Relaxed structures: Cmcm ZrGe2(010) on Fm-3m Cu(100)

4 cells of ZrGe2(010) on 9 of Cu(100), with [100] along [011]; the film is strained by +0.6% and −0.6% in the plane and +0.1% along its normal. The learned potential PET-MAD placed the film on the substrate, for up to three pairs of terminations. DFT then relaxed up to 6 Å on each side of the interface, with the rest of the substrate held and the rest of the film rigid, and the same atoms of each slab alone.

The interface (63 Cu, 32 Ge and 16 Zr atoms), relaxed in r2SCAN+rVV10:
111
Lattice="7.5718 0 0 0 7.5718 0 0 0 40.32" pbc="T T F"
Cu 0 2.523 7.236
Cu 2.524 2.523 7.236
Cu 5.048 2.523 7.236
Cu 0 5.047 7.236
Cu 2.524 5.047 7.236
Cu 5.048 5.047 7.236
Cu 0 7.57 7.236
Cu 2.524 7.57 7.236
Cu 5.048 7.57 7.236
Cu 1.261 1.261 8.954
Cu 3.785 1.261 8.954
Cu 6.309 1.261 8.954
Cu 1.261 3.784 8.954
Cu 3.785 3.784 8.954
Cu 6.309 3.784 8.954
Cu 1.261 6.308 8.954
Cu 3.785 6.308 8.954
Cu 6.309 6.308 8.954
Cu 0.001 0.001 10.732
Cu 2.525 0.001 10.732
Cu 5.048 0.001 10.732
Cu 0.001 2.525 10.732
Cu 2.525 2.525 10.732
Cu 5.048 2.525 10.732
Cu 0.001 5.049 10.732
Cu 2.525 5.049 10.732
Cu 5.048 5.049 10.732
Cu 1.262 1.262 12.486
Cu 3.786 1.262 12.486
Cu 6.31 1.262 12.486
Cu 1.262 3.786 12.486
Cu 3.786 3.786 12.486
Cu 6.31 3.786 12.486
Cu 1.262 6.31 12.486
Cu 3.786 6.31 12.486
Cu 6.31 6.31 12.486
Cu 2.524 -0.001 14.276
Cu 5.052 0.001 14.254
Cu 7.57 0 14.254
Cu 0.006 2.518 14.266
Cu 2.523 2.525 14.254
Cu 5.043 2.519 14.265
Cu 2.524 5.044 14.254
Cu 0.006 5.053 14.265
Cu 5.044 5.053 14.263
Cu 6.308 3.788 15.946
Cu 1.259 1.262 16.041
Cu 3.79 1.267 16.036
Cu 1.258 6.304 16.035
Cu 3.795 6.303 16.031
Cu 6.311 1.212 16.054
Cu 1.312 3.782 16.052
Cu 3.734 3.784 16.054
Cu 6.314 6.363 16.055
Cu 5.093 2.572 17.711
Cu 7.523 2.571 17.709
Cu 5.094 5.005 17.712
Cu 7.528 5 17.71
Cu 2.536 7.558 17.742
Cu 4.982 0.007 17.939
Cu 2.52 5.112 17.936
Cu 0.083 0.005 17.954
Cu 2.517 2.44 17.952
Ge 0.657 1.865 19.802
Ge 4.348 1.861 19.791
Ge 0.662 5.749 19.791
Ge 4.343 5.754 19.778
Zr 6.29 3.806 20.441
Zr 6.29 0.021 20.539
Zr 2.503 3.806 20.532
Zr 2.501 0.023 20.604
Ge 0.597 0.019 22.721
Ge 4.41 0.019 22.721
Ge 2.505 1.928 22.728
Ge 6.289 1.931 22.69
Ge 0.591 3.806 22.682
Ge 4.416 3.807 22.68
Ge 2.504 5.684 22.727
Ge 6.289 5.681 22.689
Zr 0.611 1.913 24.917
Zr 4.397 1.913 24.917
Zr 0.611 5.699 24.917
Zr 4.397 5.699 24.917
Ge 2.503 0.02 25.648
Ge 6.289 0.02 25.648
Ge 2.503 3.806 25.648
Ge 6.289 3.806 25.648
Ge 2.505 1.915 27.39
Ge 6.291 1.915 27.39
Ge 2.505 5.7 27.39
Ge 6.291 5.7 27.39
Zr 0.612 0.022 28.122
Zr 4.398 0.022 28.122
Zr 0.612 3.808 28.122
Zr 4.398 3.808 28.122
Ge 2.507 0.023 30.322
Ge 6.293 0.023 30.322
Ge 0.612 1.915 30.321
Ge 4.398 1.915 30.321
Ge 2.507 3.809 30.322
Ge 6.293 3.809 30.322
Ge 0.612 5.701 30.321
Ge 4.398 5.701 30.321
Zr 2.502 1.915 32.479
Zr 6.288 1.915 32.479
Zr 2.502 5.701 32.479
Zr 6.288 5.701 32.479
Ge 0.611 0.021 33.155
Ge 4.397 0.021 33.155
Ge 0.611 3.807 33.155
Ge 4.397 3.807 33.155

The strained slab of Cmcm ZrGe2(010) alone (32 Ge and 16 Zr atoms), relaxed in r2SCAN+rVV10:
48
Lattice="7.5718 0 0 0 7.5718 0 0 0 26.88" pbc="T T F"
Ge 0.615 1.911 6.969
Ge 4.401 1.911 6.967
Ge 0.615 5.696 6.969
Ge 4.401 5.697 6.967
Zr 2.509 0.018 7.558
Zr 6.293 0.018 7.558
Zr 2.509 3.804 7.558
Zr 6.293 3.804 7.558
Ge 0.616 0.018 9.74
Ge 4.402 0.018 9.736
Ge 2.509 1.911 9.744
Ge 6.294 1.911 9.744
Ge 0.616 3.804 9.74
Ge 4.402 3.804 9.736
Ge 2.509 5.697 9.744
Ge 6.294 5.697 9.744
Zr 0.615 1.911 11.936
Zr 4.401 1.911 11.936
Zr 0.615 5.697 11.936
Zr 4.401 5.697 11.936
Ge 2.508 0.018 12.666
Ge 6.294 0.018 12.666
Ge 2.508 3.804 12.666
Ge 6.294 3.804 12.666
Ge 2.51 1.913 14.409
Ge 6.296 1.913 14.409
Ge 2.51 5.699 14.409
Ge 6.296 5.699 14.409
Zr 0.616 0.02 15.14
Zr 4.402 0.02 15.14
Zr 0.616 3.806 15.14
Zr 4.402 3.806 15.14
Ge 2.511 0.022 17.34
Ge 6.297 0.022 17.34
Ge 0.616 1.913 17.339
Ge 4.402 1.913 17.339
Ge 2.511 3.808 17.34
Ge 6.297 3.808 17.34
Ge 0.616 5.699 17.339
Ge 4.402 5.699 17.339
Zr 2.507 1.914 19.497
Zr 6.292 1.914 19.497
Zr 2.507 5.699 19.497
Zr 6.292 5.699 19.497
Ge 0.616 0.02 20.173
Ge 4.402 0.02 20.173
Ge 0.616 3.805 20.173
Ge 4.402 3.805 20.173

The interface (63 Cu, 32 Ge and 16 Zr atoms), relaxed in r2SCAN+rVV10:
111
Lattice="7.5718 0 0 0 7.5718 0 0 0 40.32" pbc="T T F"
Cu 0 2.523 7.389
Cu 2.524 2.523 7.389
Cu 5.048 2.523 7.389
Cu 0 5.047 7.389
Cu 2.524 5.047 7.389
Cu 5.048 5.047 7.389
Cu 0 7.57 7.389
Cu 2.524 7.57 7.389
Cu 5.048 7.57 7.389
Cu 1.261 1.261 9.108
Cu 3.785 1.261 9.108
Cu 6.309 1.261 9.108
Cu 1.261 3.784 9.108
Cu 3.785 3.784 9.108
Cu 6.309 3.784 9.108
Cu 1.261 6.308 9.108
Cu 3.785 6.308 9.108
Cu 6.309 6.308 9.108
Cu 0.001 0.001 10.885
Cu 2.525 0.001 10.885
Cu 5.048 0.001 10.885
Cu 0.001 2.525 10.885
Cu 2.525 2.525 10.885
Cu 5.048 2.525 10.885
Cu 0.001 5.049 10.885
Cu 2.525 5.049 10.885
Cu 5.048 5.049 10.885
Cu 1.262 1.262 12.639
Cu 3.786 1.262 12.639
Cu 6.31 1.262 12.639
Cu 1.262 3.786 12.639
Cu 3.786 3.786 12.639
Cu 6.31 3.786 12.639
Cu 1.262 6.31 12.639
Cu 3.786 6.31 12.639
Cu 6.31 6.31 12.639
Cu 0 0 14.444
Cu 2.508 0 14.425
Cu 5.063 0 14.425
Cu 0 2.508 14.429
Cu 2.495 2.494 14.415
Cu 5.076 2.495 14.415
Cu 0 5.065 14.429
Cu 2.495 5.077 14.415
Cu 5.076 5.077 14.415
Cu 3.785 3.786 16.024
Cu 3.786 1.226 16.162
Cu 1.23 3.786 16.161
Cu 6.341 3.786 16.161
Cu 3.786 6.345 16.162
Cu 1.228 1.226 16.275
Cu 6.344 1.226 16.274
Cu 1.228 6.346 16.274
Cu 6.344 6.347 16.274
Cu 2.553 2.55 17.804
Cu 5.018 2.551 17.804
Cu 2.553 5.02 17.804
Cu 5.018 5.021 17.803
Cu 5.035 0 18.067
Cu -0.001 2.547 18.061
Cu 7.571 5.028 18.06
Cu 2.538 7.571 18.067
Cu 0.001 0.002 18.296
Ge 3.785 3.785 19.718
Zr 1.859 1.872 20.259
Zr 5.71 1.872 20.259
Zr 1.86 5.698 20.259
Zr 5.71 5.698 20.259
Ge 3.785 -0.001 20.495
Ge 7.571 3.785 20.595
Ge 7.57 -0.001 20.791
Ge 3.785 1.947 22.34
Ge 3.785 5.625 22.34
Ge 7.571 1.896 22.568
Ge 7.571 5.676 22.569
Zr 1.928 0 23.269
Zr 5.642 0 23.269
Zr 1.884 3.786 23.255
Zr 5.686 3.786 23.254
Ge 0 0 25.446
Ge 3.786 0 25.446
Ge 1.891 1.893 25.448
Ge 5.676 1.893 25.448
Ge 0 3.786 25.446
Ge 3.786 3.786 25.446
Ge 1.891 5.679 25.448
Ge 5.676 5.679 25.448
Zr 3.784 1.893 27.633
Zr 7.57 1.893 27.633
Zr 3.784 5.678 27.633
Zr 7.57 5.678 27.633
Ge 1.891 -0.001 28.364
Ge 5.677 -0.001 28.364
Ge 1.891 3.785 28.364
Ge 5.677 3.785 28.364
Ge 1.889 1.89 30.21
Ge 5.675 1.89 30.21
Ge 1.889 5.676 30.21
Ge 5.675 5.676 30.21
Zr 3.782 3.783 30.707
Zr 7.568 3.783 30.707
Zr 3.782 7.569 30.707
Zr 7.568 7.569 30.707
Ge 1.888 0 33.003
Ge 5.674 0 33.003
Ge 3.783 1.897 33.007
Ge 7.569 1.897 33.007
Ge 1.888 3.786 33.003
Ge 5.674 3.786 33.003
Ge 3.783 5.683 33.007
Ge 7.569 5.683 33.007

The strained slab of Cmcm ZrGe2(010) alone (32 Ge and 16 Zr atoms), relaxed in r2SCAN+rVV10:
48
Lattice="7.5718 0 0 0 7.5718 0 0 0 25.92" pbc="T T F"
Ge 3.784 0.002 6.535
Ge 7.57 0.002 6.535
Ge 3.784 3.788 6.535
Ge 7.57 3.788 6.535
Zr 1.892 1.895 6.627
Zr 5.678 1.895 6.627
Zr 1.892 5.681 6.627
Zr 5.678 5.681 6.627
Ge 3.785 1.897 8.707
Ge 7.571 1.897 8.707
Ge 3.785 5.683 8.707
Ge 7.571 5.683 8.707
Zr 1.892 0.004 9.527
Zr 5.678 0.004 9.527
Zr 1.892 3.79 9.527
Zr 5.678 3.79 9.527
Ge 0 0.004 11.72
Ge 3.786 0.004 11.72
Ge 1.89 1.897 11.722
Ge 5.676 1.897 11.722
Ge 0 3.789 11.72
Ge 3.786 3.789 11.72
Ge 1.89 5.683 11.722
Ge 5.676 5.683 11.722
Zr 3.784 1.896 13.907
Zr 7.57 1.896 13.907
Zr 3.784 5.682 13.907
Zr 7.57 5.682 13.907
Ge 1.891 0.003 14.638
Ge 5.677 0.003 14.638
Ge 1.891 3.789 14.638
Ge 5.677 3.789 14.638
Ge 1.889 1.894 16.484
Ge 5.675 1.894 16.484
Ge 1.889 5.68 16.484
Ge 5.675 5.68 16.484
Zr 3.782 0.001 16.981
Zr 7.568 0.001 16.981
Zr 3.782 3.786 16.981
Zr 7.568 3.786 16.981
Ge 1.888 0.004 19.277
Ge 5.674 0.004 19.277
Ge 3.783 1.901 19.281
Ge 7.569 1.901 19.281
Ge 1.888 3.789 19.277
Ge 5.674 3.789 19.277
Ge 3.783 5.687 19.281
Ge 7.569 5.687 19.281

The interface (63 Cu, 32 Ge and 16 Zr atoms), relaxed in r2SCAN+rVV10:
111
Lattice="7.5718 0 0 0 7.5718 0 0 0 38.4" pbc="T T F"
Cu 0 2.523 6.519
Cu 2.524 2.523 6.519
Cu 5.048 2.523 6.519
Cu 0 5.047 6.519
Cu 2.524 5.047 6.519
Cu 5.048 5.047 6.519
Cu 0 7.57 6.519
Cu 2.524 7.57 6.519
Cu 5.048 7.57 6.519
Cu 1.261 1.261 8.237
Cu 3.785 1.261 8.237
Cu 6.309 1.261 8.237
Cu 1.261 3.784 8.237
Cu 3.785 3.784 8.237
Cu 6.309 3.784 8.237
Cu 1.261 6.308 8.237
Cu 3.785 6.308 8.237
Cu 6.309 6.308 8.237
Cu 0.001 0.001 10.015
Cu 2.525 0.001 10.015
Cu 5.048 0.001 10.015
Cu 0.001 2.525 10.015
Cu 2.525 2.525 10.015
Cu 5.048 2.525 10.015
Cu 0.001 5.049 10.015
Cu 2.525 5.049 10.015
Cu 5.048 5.049 10.015
Cu 1.262 1.262 11.769
Cu 3.786 1.262 11.769
Cu 6.31 1.262 11.769
Cu 1.262 3.786 11.769
Cu 3.786 3.786 11.769
Cu 6.31 3.786 11.769
Cu 1.262 6.31 11.769
Cu 3.786 6.31 11.769
Cu 6.31 6.31 11.769
Cu 2.507 0.016 13.537
Cu 5.066 0.011 13.54
Cu 7.571 0.001 13.549
Cu 0.004 2.518 13.533
Cu 2.522 2.525 13.548
Cu 5.053 2.523 13.543
Cu 0.001 5.044 13.542
Cu 2.512 5.032 13.54
Cu 5.063 5.033 13.541
Cu 3.781 6.318 15.238
Cu 1.242 1.281 15.345
Cu 3.79 1.259 15.298
Cu 6.33 1.284 15.342
Cu 1.235 3.767 15.34
Cu 3.797 3.787 15.296
Cu 6.346 3.751 15.34
Cu 1.264 6.305 15.302
Cu 6.31 6.297 15.303
Cu 2.543 5.073 17.043
Cu 5.037 5.055 17.032
Cu 2.531 -0.001 17.079
Cu 2.547 2.539 17.053
Cu 5.058 2.521 17.097
Cu 0.003 5.032 17.109
Cu 7.561 7.542 17.055
Cu 5.023 7.555 17.05
Cu 0.038 2.476 17.45
Ge 3.88 4.215 19.086
Ge 5.857 6.19 19.085
Ge 3.892 0.536 19.189
Ge 1.95 6.18 19.167
Ge 0.102 0.528 19.37
Ge 1.973 2.395 19.364
Ge 5.805 2.396 19.378
Ge 0.102 4.261 19.386
Zr 2.007 0.49 21.483
Zr 5.782 0.493 21.495
Zr 2.001 4.284 21.505
Zr 5.787 4.281 21.513
Ge 0.109 2.384 22.228
Ge 3.893 2.388 22.209
Ge 0.105 6.175 22.204
Ge 3.897 6.17 22.18
Ge 0.108 0.493 23.945
Ge 3.894 0.493 23.945
Ge 0.108 4.279 23.945
Ge 3.894 4.279 23.945
Zr 2.001 2.387 24.676
Zr 5.787 2.387 24.676
Zr 2.001 6.173 24.676
Zr 5.787 6.173 24.676
Ge 1.999 0.492 26.862
Ge 5.785 0.492 26.862
Ge 0.108 2.385 26.86
Ge 3.894 2.385 26.86
Ge 1.999 4.278 26.862
Ge 5.785 4.278 26.862
Ge 0.108 6.171 26.86
Ge 3.894 6.171 26.86
Zr 0.107 0.491 29.02
Zr 3.893 0.491 29.02
Zr 0.107 4.277 29.02
Zr 3.893 4.277 29.02
Ge 1.998 2.385 29.822
Ge 5.784 2.385 29.822
Ge 1.998 6.171 29.822
Ge 5.784 6.171 29.822
Ge 1.999 0.488 31.942
Ge 5.785 0.488 31.942
Zr 0.105 2.382 31.857
Zr 3.89 2.382 31.857
Ge 1.999 4.274 31.942
Ge 5.785 4.274 31.942
Zr 0.105 6.168 31.857
Zr 3.89 6.168 31.857

The strained slab of Cmcm ZrGe2(010) alone (32 Ge and 16 Zr atoms), relaxed in r2SCAN+rVV10:
48
Lattice="7.5718 0 0 0 7.5718 0 0 0 25.92" pbc="T T F"
Ge 2.02 2.371 6.427
Ge 5.805 2.371 6.427
Ge 2.02 6.157 6.427
Ge 5.805 6.157 6.427
Ge 0.127 0.478 6.687
Ge 3.913 0.478 6.687
Ge 0.127 4.264 6.687
Ge 3.913 4.264 6.687
Zr 2.02 0.476 8.964
Zr 5.806 0.476 8.964
Zr 2.02 4.262 8.964
Zr 5.806 4.262 8.964
Ge 0.127 2.369 9.427
Ge 3.913 2.369 9.427
Ge 0.127 6.155 9.427
Ge 3.913 6.155 9.427
Ge 0.128 0.476 11.283
Ge 3.914 0.476 11.283
Ge 0.128 4.262 11.283
Ge 3.914 4.262 11.283
Zr 2.02 2.37 12.015
Zr 5.806 2.37 12.015
Zr 2.02 6.156 12.015
Zr 5.806 6.156 12.015
Ge 2.018 0.475 14.201
Ge 5.804 0.475 14.201
Ge 0.128 2.368 14.199
Ge 3.914 2.368 14.199
Ge 2.018 4.261 14.201
Ge 5.804 4.261 14.201
Ge 0.128 6.154 14.199
Ge 3.914 6.154 14.199
Zr 0.127 0.474 16.358
Zr 3.912 0.474 16.358
Zr 0.127 4.26 16.358
Zr 3.912 4.26 16.358
Ge 2.018 2.368 17.16
Ge 5.804 2.368 17.16
Ge 2.018 6.154 17.16
Ge 5.804 6.154 17.16
Zr 0.124 2.365 19.195
Zr 3.91 2.365 19.195
Zr 0.124 6.151 19.195
Zr 3.91 6.151 19.195
Ge 2.019 0.471 19.28
Ge 5.805 0.471 19.28
Ge 2.019 4.257 19.28
Ge 5.805 4.257 19.28
